Relaxed surfaces of Cu3In5As2Se6 (I-43m)

Miller indices refer to the conventional cell with roughly a = 11.7 Å. A slab's termination, or an adsorbate's site, needn't be the most stable one. Unless it was free, the lattice is the bulk crystal's, which may come from another functional.

A (110) slab (8 As, 12 Cu, 20 In and 24 Se atoms), relaxed in r2SCAN+rVV10 with the first 32 atoms held:
64
Lattice="10.1508 0 0 -3.3836 9.5703 0 0 0 29.1348" pbc="T T F"
In 5.034 0.118 11.462
Se 9.182 2.228 11.462
In 1.636 2.313 11.462
In -1.566 4.785 11.462
As 5.986 4.785 11.462
As 2.516 7.238 11.462
In 5.131 7.257 11.462
Se -0.96 9.399 11.462
Cu 8.459 1.196 13.534
Cu -1.692 8.374 13.534
Se 6.04 8.542 13.54
In 5.131 3.549 13.603
As 2.516 3.558 13.587
In 1.636 6.021 13.603
Se 6.04 1.107 13.677
Se -0.969 6.064 13.677
Se 9.191 2.478 15.458
In 5.034 7.119 15.504
Se -0.727 9.491 15.458
Cu 5.075 0 15.606
Cu -1.692 4.785 15.606
In 1.65 2.333 15.709
Se 6.04 4.706 15.754
Se 2.424 7.263 15.754
Se 5.798 1.279 17.536
Se -0.727 5.893 17.536
In 8.403 1.236 17.61
In -1.636 8.334 17.61
As 5.9 8.344 17.626
Cu 5.075 3.589 17.678
Se 2.656 3.757 17.673
Cu 1.692 5.981 17.678
Se 9.011 2.295 7.126
Se -0.84 9.261 7.126
Se 6.064 4.746 7.182
Se 2.453 7.299 7.182
In 1.279 1.808 7.687
In 4.914 6.95 7.829
Cu 8.31 4.351 7.944
Cu 1.332 9.285 7.944
Se 6.07 1.12 9.277
Cu 8.562 1.351 9.267
As 2.482 3.511 9.278
In 5.109 3.534 9.307
In 1.629 5.995 9.307
Se -0.967 6.096 9.277
Cu -1.58 8.523 9.267
Se 6.09 8.613 9.41
As 2.574 0.07 19.735
As -0.792 2.45 19.735
Se 5.833 4.677 19.696
Se 2.466 7.058 19.696
In 5.17 0.008 19.761
In -1.716 4.877 19.761
In 1.84 2.603 19.883
In 5.071 7.171 19.859
Cu 4.789 3.273 21.276
Cu 1.489 5.606 21.276
In 8.316 0.862 21.483
In -1.959 8.128 21.483
Se 5.815 1.26 21.967
Se 2.614 3.697 22.037
Se -0.75 5.903 21.967
As 5.735 8.111 22.28

A (110) slab (8 As, 12 Cu, 20 In and 24 Se atoms), relaxed in r2SCAN+rVV10 with the first 32 atoms held:
64
Lattice="10.1508 0 0 -3.3836 9.5703 0 0 0 28.8441" pbc="T T F"
In 8.403 1.236 11.245
Se 5.798 1.279 11.172
Se -0.727 5.893 11.172
In -1.636 8.334 11.245
Cu 5.075 3.589 11.314
Se 2.656 3.757 11.308
Cu 1.692 5.981 11.314
As 5.9 8.344 11.261
As 2.602 0 13.386
In 5.201 0 13.386
As -0.867 2.453 13.386
In 1.748 2.472 13.386
Se 5.807 4.614 13.386
In -1.734 4.903 13.386
Se 2.414 7.013 13.386
In 5.019 7.098 13.386
In 8.403 1.236 15.527
Cu 5.075 3.589 15.458
Se 2.656 3.757 15.464
Cu 1.692 5.981 15.458
In -1.636 8.334 15.527
As 5.9 8.344 15.511
Se 5.798 1.279 15.601
Se -0.727 5.893 15.601
In 1.65 2.333 17.428
Se 6.04 4.706 17.382
Se 2.424 7.263 17.382
Cu 5.075 0 17.53
Cu -1.692 4.785 17.53
In 5.034 7.119 17.633
Se 9.191 2.478 17.678
Se -0.727 9.491 17.678
As 2.461 3.48 6.924
Se 5.953 8.419 7.037
Se 6.064 1.033 7.119
Se -1.048 6.061 7.119
Cu 8.29 0.804 7.807
In 4.906 3.184 7.775
In 1.366 5.687 7.775
Cu -2.005 8.084 7.807
In 5.059 7.155 9.047
Cu 5.141 0.112 9.087
Se 9.212 2.533 9.145
Cu -1.608 4.885 9.087
Se -0.683 9.53 9.145
In 1.696 2.398 9.191
Se 6.107 4.755 9.448
Se 2.448 7.343 9.448
Se 6.13 1.186 19.383
Se -0.925 6.174 19.383
As 2.499 3.534 19.575
In 5.126 3.617 19.611
In 1.701 6.039 19.611
Cu 8.616 1.307 19.741
Se 6.045 8.549 19.667
Cu -1.64 8.559 19.741
In 1.185 1.676 20.826
In 8.234 4.535 21.059
In 1.531 9.275 21.059
In 4.842 6.847 21.214
Se 9.081 2.27 21.942
Se -0.887 9.319 21.942
As 5.846 4.578 21.98
As 2.368 7.038 21.98

A (211) slab (12 As, 18 Cu, 30 In and 36 Se atoms), relaxed in r2SCAN+rVV10 with the first 32 atoms held:
96
Lattice="10.1508 0 0 0 16.5762 0 0 0 27.838" pbc="T T F"
Se 9.424 4.292 12.047
Se 9.191 8.288 11.955
Se 9.424 12.284 12.047
In 1.817 0 12.126
As 9.369 0 12.126
Cu 1.692 4.144 12.126
Cu 1.692 12.432 12.126
In 1.65 8.288 12.244
Se 2.656 6.074 13.234
Se 2.656 10.503 13.234
Cu 5.075 6.216 13.323
Cu 5.075 10.36 13.323
In 5.019 2.141 13.362
Se 2.414 2.215 13.405
Se 2.414 14.362 13.405
In 5.019 14.436 13.362
Se 5.798 8.288 14.354
In 8.403 8.288 14.44
In 8.417 4.042 14.46
In 8.417 12.535 14.46
As 5.9 0 14.58
In 8.515 0 14.598
Se 5.807 4.292 14.604
Se 5.807 12.284 14.604
Cu 1.692 2.072 15.715
In 1.748 6.147 15.675
As 9.283 6.163 15.685
In 1.748 10.429 15.675
As 9.283 10.413 15.685
Cu 1.692 14.504 15.715
Se 9.424 2.078 15.883
Se 9.424 14.498 15.883
In 8.192 0 6.543
Se 5.522 0 6.978
Se 5.849 5.331 7.261
As 5.927 8.288 7.307
Se 5.849 11.245 7.261
Cu 7.739 4.157 7.93
Cu 7.739 12.419 7.93
In 8.326 8.288 8.142
Se 9.1 2.257 8.322
Se 9.1 14.319 8.322
Se 9.282 5.949 8.532
Se 9.282 10.628 8.532
Cu 1.16 2.035 9.093
Cu 1.16 14.541 9.093
In 1.545 6.074 9.302
In 1.545 10.502 9.302
In 5.054 0 9.403
Se 2.303 0 9.553
In 5.25 4.307 9.553
In 5.25 12.269 9.553
Se 2.56 3.837 9.825
As 2.73 8.288 9.835
Se 2.56 12.739 9.825
In 5.391 8.288 9.866
As 5.837 2.103 10.85
In 8.465 2.114 10.839
As 5.837 14.473 10.85
In 8.465 14.462 10.839
Cu 8.523 6.209 10.86
Cu 8.523 10.367 10.86
Se 6.114 6.192 11.194
Se 6.114 10.384 11.194
Se 2.402 0 16.798
Se 2.543 3.978 16.934
Cu 4.993 3.992 16.92
In 5.108 8.288 16.855
Se 2.543 12.598 16.934
Cu 4.993 12.584 16.92
In 4.974 0 16.994
As 2.526 8.288 16.973
Se 6.289 2.1 17.89
Se 5.993 6.055 17.902
Se 5.993 10.522 17.902
Se 6.289 14.476 17.89
Cu 8.786 1.98 18.202
Cu 8.786 14.596 18.202
In 8.656 6.303 18.257
In 8.656 10.273 18.257
In 1.703 0 19.376
Se 9.282 0 19.379
In 4.43 2.975 19.386
Cu 4.357 5.87 19.434
Cu 4.357 10.706 19.434
In 4.43 13.601 19.386
In 1.365 4.039 19.467
Se 8.979 4.023 19.457
In 1.556 8.288 19.454
In 1.365 12.537 19.467
Se 8.979 12.553 19.457
As 9.131 8.288 19.855
Se 2.501 6.128 20.679
Se 2.501 10.449 20.679
As 2.528 2.122 20.82
As 2.528 14.455 20.82

A (431) slab (20 As, 30 Cu, 50 In and 60 Se atoms), relaxed in r2SCAN+rVV10 with the first 61 atoms held:
160
Lattice="10.1508 0 0 3.3836 34.506 0 0 0 25.5355" pbc="T T F"
In 5.019 13.957 10.659
As 5.986 22.562 10.735
In 8.584 22.562 10.735
In 1.65 5.276 10.849
As 9.283 31.171 10.793
In 11.899 31.166 10.811
Se 2.656 2.874 11.185
Cu 5.075 2.986 11.31
As 5.9 11.57 11.266
In 8.515 11.558 11.253
Se 9.182 20.079 11.349
In 11.787 20.162 11.329
Cu 5.075 28.866 11.31
Se 12.807 28.814 11.469
In 8.417 0.582 11.799
Se 9.424 9.17 11.767
Se 6.04 26.707 11.85
Cu 1.692 9.29 11.884
Se 2.424 17.75 11.925
In 5.034 18.031 11.856
Cu 8.459 26.543 11.884
Se 5.807 0.782 12.008
Se 2.656 7.129 12.413
As 5.9 15.653 12.444
In 8.515 15.671 12.44
Cu 5.075 6.968 12.459
In 11.787 24.276 12.516
Cu 5.075 32.847 12.459
Se 9.182 24.335 12.578
Se 12.807 32.806 12.622
Se 5.798 4.691 12.876
Se 5.807 30.572 12.869
In 8.403 4.667 12.958
In 1.817 13.272 13.034
As 9.369 13.272 13.034
As 2.516 21.881 13.092
In 5.131 21.876 13.11
In 8.417 30.492 13.147
Se 9.424 28.09 13.484
In 1.748 2.268 13.551
As 9.283 2.28 13.565
Se 2.414 10.789 13.648
In 5.019 10.872 13.627
Cu 8.459 19.576 13.608
Cu 11.843 28.202 13.608
Se 6.04 19.524 13.768
Se 9.424 17.417 14.148
In 5.034 25.798 14.098
Se 6.04 34.386 14.066
Cu 5.075 0 14.183
Se 5.807 8.46 14.224
In 8.417 8.741 14.155
Cu 1.692 17.253 14.183
Se 12.574 25.998 14.306
In 1.748 6.381 14.739
As 9.283 6.363 14.743
Se 9.424 32.345 14.712
In 5.019 14.985 14.815
Cu 8.459 23.557 14.758
Cu 11.843 32.184 14.758
Se 2.414 15.045 14.876
Se 5.912 10.65 7.064
Se 8.945 19.086 7.139
Se 12.684 28.124 7.101
Se 2.278 2.333 7.27
As 9.092 34.045 7.605
In 11.244 18.521 7.739
Se 5.96 25.527 7.651
Se 9.11 8.357 7.784
Se 2.591 16.512 7.762
Cu 4.599 27.411 7.764
In 4.602 1.852 7.924
Cu 8.029 10.404 7.884
Se 5.771 14.654 8.232
Se 9.127 23.17 8.226
As 12.52 31.581 8.231
As 2.303 5.709 8.281
Cu 8.135 25.282 8.449
In 11.575 34.011 8.364
Cu 4.759 16.779 8.544
In 1.343 8.12 8.571
Se 9.397 12.168 8.793
As 2.366 20.698 8.782
In 11.601 23.151 8.832
In 8.242 14.526 8.887
Se 5.71 29.28 8.913
Se 6.037 3.688 9.146
In 4.705 5.934 9.13
In 4.779 31.74 9.081
In 5.142 9.96 9.323
Cu 1.865 1.419 9.378
Cu 8.621 18.694 9.429
In 4.872 20.714 9.354
In 11.941 27.454 9.374
Se 9.487 1.449 9.536
Se 6.096 18.465 9.468
Cu 1.436 12.189 9.62
Se 9.304 26.953 9.621
In 8.146 29.202 9.623
Cu 8.314 3.452 9.668
Se 2.503 10.113 9.746
Cu 8.532 7.721 9.987
Cu 1.771 16.396 10.004
In 5.2 25.008 10.023
Se 9.449 16.473 10.122
In 8.443 33.577 10.11
As 2.559 25.031 10.165
Se 5.821 33.741 10.32
Se 6.095 7.684 10.359
Se 9.181 5.429 10.6
Se 2.411 14.079 10.608
Se 6.07 23.502 14.877
Se 9.245 21.274 15.137
Se 12.671 29.934 15.072
As 2.605 3.979 15.335
In 5.208 4.078 15.356
In 8.441 12.56 15.415
In 5.143 29.808 15.376
As 5.812 12.561 15.478
Se 2.94 18.951 15.544
In 11.881 21.42 15.53
Se 5.998 1.59 15.723
In 8.519 27.292 15.917
In 8.632 1.55 16.046
Se 9.512 10.233 15.989
As 5.885 27.358 15.993
Cu 2.033 10.243 16.051
Cu 5.385 18.998 16.086
Se 9.389 24.936 16.441
In 5.093 33.624 16.421
Se 2.629 8 16.522
Cu 5.037 8.079 16.524
In 8.301 16.429 16.468
Se 12.62 33.609 16.546
Cu 1.466 13.72 16.575
Se 5.746 16.681 16.636
Cu 11.755 25.167 16.57
In 8.332 31.019 16.705
In 8.305 5.197 16.834
In 11.101 18.207 16.797
Cu 4.804 22.881 16.814
In 11.694 28.601 17.039
In 7.965 20.111 17.072
Cu 4.391 1.164 17.221
Se 5.84 5.796 17.178
Cu 7.661 9.775 17.213
Se 9.371 14.186 17.202
In 4.524 11.174 17.334
Se 2.496 23.012 17.329
In 1.44 2.943 17.392
As 5.856 31.345 17.383
Se 5.615 20.77 17.656
In 4.813 25.437 17.684
Se 2.159 11.886 17.796
As 9.299 28.943 17.882
As 9.142 3.139 18.144
Se 12.624 26.604 18.305
Se 2.513 0.822 18.382
As 9.154 18.138 18.362
Se 5.847 9.338 18.452

A (431) slab (20 As, 30 Cu, 50 In and 60 Se atoms), relaxed in r2SCAN+rVV10 with the first 63 atoms held:
160
Lattice="10.1508 0 0 3.3836 34.506 0 0 0 25.4279" pbc="T T F"
In 5.131 20.848 10.607
As 2.516 20.861 10.62
Cu 8.459 3.65 10.664
Cu 1.692 12.276 10.664
Se 5.798 29.369 10.703
In 8.403 29.452 10.683
Se 6.04 3.598 10.824
Se 6.04 18.46 11.122
Cu 1.692 1.327 11.239
Se 9.424 1.491 11.204
In 5.034 9.872 11.153
Cu 8.459 18.58 11.239
In 11.801 27.321 11.21
Se 9.191 27.041 11.28
Se 2.424 10.072 11.362
Cu 8.459 7.631 11.813
Cu 1.692 16.258 11.813
Se 9.424 16.419 11.767
As 2.516 24.943 11.799
In 5.131 24.961 11.794
Se 5.798 33.625 11.932
In 8.403 33.566 11.87
Se 6.04 7.59 11.976
Se 9.191 5.356 12.224
Se 2.414 13.981 12.23
In 5.019 13.957 12.312
As 5.986 22.562 12.388
In 8.584 22.562 12.388
As 9.283 31.171 12.446
In 1.65 5.276 12.502
In 11.899 31.166 12.464
Se 2.656 2.874 12.838
As 5.9 11.57 12.919
In 8.515 11.558 12.905
Cu 5.075 2.986 12.963
Se 9.182 20.079 13.002
In 11.787 20.162 12.982
Cu 5.075 28.866 12.963
Se 12.807 28.814 13.122
Se 9.424 9.17 13.42
In 8.417 0.582 13.452
Cu 1.692 9.29 13.537
In 5.034 18.031 13.509
Cu 8.459 26.543 13.537
Se 6.04 26.707 13.502
Se 2.424 17.75 13.578
Se 5.807 0.782 13.661
Cu 5.075 6.968 14.112
Se 2.656 7.129 14.066
As 5.9 15.653 14.097
In 8.515 15.671 14.093
Cu 5.075 32.847 14.112
Se 9.182 24.335 14.23
In 11.787 24.276 14.169
Se 12.807 32.806 14.275
Se 5.798 4.691 14.529
Se 5.807 30.572 14.522
In 8.403 4.667 14.61
In 1.817 13.272 14.687
As 9.369 13.272 14.687
As 2.516 21.881 14.745
In 5.131 21.876 14.763
In 8.417 30.492 14.8
Se 9.287 0.568 7.017
As 2.374 9.817 7.136
Se 5.67 17.922 7.187
Se 9.295 26.71 7.313
As 5.687 6.451 7.54
In 4.695 8.856 7.639
As 9.118 14.941 7.571
Se 2.362 24.037 7.588
Se 5.782 32.341 7.615
Cu 4.553 34.298 7.668
In 7.955 17.242 7.761
Cu 11.404 26.101 7.918
As 9.089 29.324 7.992
Se 5.862 21.442 8.128
In 8.327 31.966 8.161
Se 8.947 4.118 8.25
In 4.83 23.806 8.323
In 8.101 6.552 8.405
Se 2.585 12.481 8.381
In 11.556 14.793 8.463
In 11.448 30.062 8.733
Se 2.209 1.738 8.794
Se 6.039 10.782 8.847
Se 12.82 27.816 8.805
Se 9.073 19.356 8.948
Cu 8.05 21.516 8.94
In 1.214 4.114 8.999
Cu 4.782 12.776 9.008
In 1.728 8.561 9.326
Cu 5.254 17.003 9.303
Cu 8.796 25.7 9.325
In 11.907 34.417 9.303
Se 6.189 25.687 9.445
As 9.265 34.152 9.43
In 4.645 1.884 9.545
Cu 8.227 10.503 9.534
In 11.518 18.855 9.475
Cu 4.878 27.601 9.496
Se 2.768 16.728 9.631
Se 9.261 8.431 9.671
Se 5.768 14.693 9.907
Se 9.16 23.347 9.909
In 11.76 23.266 9.984
In 5.087 5.97 10.099
As 2.445 6.08 10.103
In 8.402 14.595 10.091
In 5.101 31.844 10.081
As 12.638 31.945 10.061
Se 9.437 12.214 10.549
Se 9.481 28.096 15.098
As 9.332 2.275 15.175
Se 2.517 10.813 15.188
In 1.826 2.215 15.297
In 5.152 11.023 15.405
Se 6.112 19.532 15.35
Cu 8.598 19.624 15.409
Cu 11.923 28.396 15.365
Se 5.999 8.549 15.66
Se 2.596 26.116 15.731
Se 6.081 34.302 15.699
Se 9.431 17.384 15.844
In 8.691 8.55 15.943
Cu 1.723 17.265 15.922
In 5.245 25.767 15.908
Cu 8.502 34.327 15.858
In 1.629 6.217 16.425
Cu 11.754 32.241 16.444
In 5.001 14.842 16.514
Se 2.4 15.011 16.493
Cu 8.535 23.525 16.467
In 4.658 29.365 16.516
Se 9.344 32.192 16.493
In 4.833 3.488 16.59
Se 6.075 23.426 16.584
As 9.16 6.105 16.651
In 11.485 20.585 16.722
In 8.257 12.593 16.976
Cu 4.848 18.408 16.995
Se 12.421 29.975 17.025
In 8.242 0.973 17.114
Cu 4.276 8.262 17.091
Cu 1.518 9.768 17.054
Se 9.083 21.244 17.062
In 8.254 27.063 17.134
Cu 11.154 25.439 17.161
As 2.412 3.798 17.299
As 5.698 12.492 17.464
In 8.297 15.595 17.647
Se 5.789 1.369 17.68
Se 9.452 10.365 17.683
Se 2.626 18.632 17.663
As 5.796 27.452 17.855
Se 2.383 7.946 18.233
Se 5.895 16.659 18.17
Se 12.784 33.578 18.198
Se 9.261 25.014 18.254
In 1.946 0.129 18.459

A (111) slab (16 As, 24 Cu, 40 In and 48 Se atoms), relaxed in r2SCAN+rVV10 with the first 42 atoms held:
128
Lattice="16.5762 0 0 8.2881 14.3554 0 0 0 27.8886" pbc="T T F"
As 16.576 2.453 11.434
As 10.413 13.129 11.434
As 22.74 13.129 11.434
As 16.576 9.57 11.52
Se 14.362 5.893 11.574
Se 18.791 5.893 11.574
Se 12.284 9.491 11.574
Se 20.868 9.491 11.574
Se 14.498 13.327 11.574
Se 18.654 13.327 11.574
In 8.288 2.313 13.937
In 6.147 6.021 13.937
In 10.429 6.021 13.937
In 4.042 2.333 13.951
In 12.535 2.333 13.951
In 16.576 2.472 14.049
Cu 14.504 5.981 13.993
Cu 18.648 5.981 13.993
Cu 12.432 9.57 13.993
Cu 20.72 9.57 13.993
In 8.288 9.689 13.951
In 10.429 13.119 14.049
In 22.724 13.119 14.049
Cu 14.504 13.159 13.993
Cu 18.648 13.159 13.993
In 16.576 9.57 14.119
Se 16.576 7.013 14.716
Se 12.58 7.263 14.725
Se 20.572 7.263 14.725
Se 14.362 10.849 14.716
Se 18.791 10.849 14.716
Se 16.576 14.184 14.725
As 6.163 3.558 14.818
As 10.413 3.558 14.818
As 8.288 7.238 14.818
As 0 0 14.904
Se 14.498 3.757 14.958
Se 18.654 3.757 14.958
Se 10.503 10.678 14.958
Se 22.65 10.678 14.958
Se 12.58 14.276 14.958
Se 20.572 14.276 14.958
In 16.576 7.378 7.823
In 14.677 10.667 7.823
In 18.475 10.667 7.823
In 0 0 7.882
Se 2.254 1.301 7.908
Se 14.322 1.301 7.908
As 14.103 8.142 7.909
As 19.049 8.142 7.909
Se 8.288 11.752 7.908
As 16.576 12.426 7.909
Cu 4.239 0.023 8.047
Cu 12.337 0.023 8.047
Cu 2.139 3.659 8.047
Cu 14.437 3.659 8.047
Se 16.576 4.696 7.973
Cu 6.189 10.673 8.047
Cu 10.387 10.673 8.047
Se 12.355 12.008 7.973
Se 20.798 12.008 7.973
Se 6.332 0.969 8.064
Se 10.244 0.969 8.064
In 5.992 3.459 8.131
In 10.585 3.459 8.131
As 8.288 4.785 8.066
Se 4.005 5 8.064
Se 12.571 5 8.064
In 8.288 7.437 8.131
Se 5.961 8.387 8.064
Se 10.616 8.387 8.064
Cu 6.212 1.176 10.455
Cu 10.364 1.176 10.455
Cu 4.125 4.792 10.455
Cu 12.451 4.792 10.455
Cu 6.201 8.387 10.455
Cu 10.375 8.387 10.455
In 2.178 1.258 10.602
In 14.398 1.258 10.602
In 16.576 4.907 10.614
In 14.424 8.328 10.571
In 18.728 8.328 10.571
In 8.288 11.84 10.602
In 12.538 11.902 10.614
In 20.615 11.902 10.614
In 16.576 12.055 10.571
In 8.288 4.785 10.732
Se 8.288 2.212 11.313
Se 4.325 2.497 11.328
Se 12.251 2.497 11.328
Se 6.059 6.072 11.313
Se 10.517 6.072 11.313
Se 8.288 9.362 11.328
In 16.576 7.252 17.3
In 14.569 10.729 17.3
In 18.584 10.729 17.3
Cu 4.096 0.005 17.422
Cu 12.48 0.005 17.422
Cu 2.052 3.545 17.422
Cu 14.524 3.545 17.422
In 12.445 7.185 17.417
In 20.707 7.185 17.417
Cu 6.244 10.806 17.422
Cu 10.332 10.806 17.422
In 16.576 14.34 17.417
In 6.267 3.618 17.493
In 10.309 3.618 17.493
In 8.288 7.119 17.493
In 0 0 17.555
Se 2.209 1.276 18.111
Se 14.367 1.276 18.111
Se 16.576 4.694 18.074
Se 8.288 11.804 18.111
Se 12.353 12.009 18.074
Se 20.8 12.009 18.074
Se 6.086 1.108 18.266
Se 10.49 1.108 18.266
Se 4.003 4.717 18.266
Se 12.573 4.717 18.266
Se 6.205 8.53 18.266
Se 10.372 8.53 18.266
As 14.505 8.375 18.518
As 18.647 8.375 18.518
As 16.576 11.962 18.518
As 8.288 4.785 18.686
In 16.576 6.458 20.403
In 13.881 11.126 20.403
In 19.271 11.126 20.403
